Relaxed point defects in LaPtInH2 (P63/mmc)

Each is one defect in a periodic cell, named by the atoms that it adds and removes. Nearby atoms may have rearranged, and its site needn't be the most stable one. Unless it was free, the lattice is the bulk crystal's, which may come from another functional.

One La vacancy (H24In12La11Pt12), relaxed in r2SCAN:
59
Lattice="2.3733 4.1107 8.2052 9.4932 0 0 7.1199 12.332 0" pbc="T T T"
La 4.747 0 0
La 7.135 4.093 0
La 4.764 8.206 0.006
La 9.478 8.239 0
H 4.751 2.746 0.315
H 7.117 6.849 0.349
H 9.491 2.859 0.449
H 11.873 6.847 0.384
H 9.586 10.902 0.457
H 14.151 10.885 0.477
In 2.247 1.301 1.883
In 7.247 1.294 1.886
In 7.118 9.748 1.935
Pt 4.757 2.687 1.979
Pt 7.101 6.924 2.018
Pt 9.485 2.824 2.111
In 4.765 5.455 2.062
In 9.476 5.532 2.056
Pt 11.884 6.821 2.053
In 11.869 9.544 2.07
Pt 9.56 10.927 2.126
Pt 14.174 10.934 2.143
H 4.734 2.669 3.639
H 11.879 6.787 3.707
H 7.11 6.979 3.679
H 9.503 2.724 3.767
H 9.478 10.982 3.785
H 14.25 11.024 3.806
La 2.361 4.065 4.124
La 7.133 4.053 4.139
La 4.747 8.221 4.103
La 9.493 8.221 4.103
La 11.853 12.389 4.066
La 16.625 12.377 4.081
H 4.737 5.418 4.399
H 9.509 5.46 4.42
H 9.483 13.719 4.439
H 11.876 9.464 4.526
H 7.108 9.656 4.498
H 14.252 13.773 4.567
Pt 4.812 5.508 6.062
Pt 9.427 5.516 6.079
In 7.117 6.899 6.135
In 9.511 10.911 6.149
In 14.222 10.988 6.143
Pt 9.501 13.618 6.094
Pt 11.885 9.519 6.187
Pt 7.102 9.622 6.152
Pt 14.229 13.755 6.226
In 11.868 6.695 6.27
In 11.74 15.149 6.319
In 16.739 15.141 6.322
H 9.4 5.541 7.748
H 4.836 5.558 7.728
H 7.113 9.595 7.822
H 9.495 13.583 7.756
H 11.869 9.594 7.856
H 14.235 13.697 7.89
La 14.222 8.237 8.199
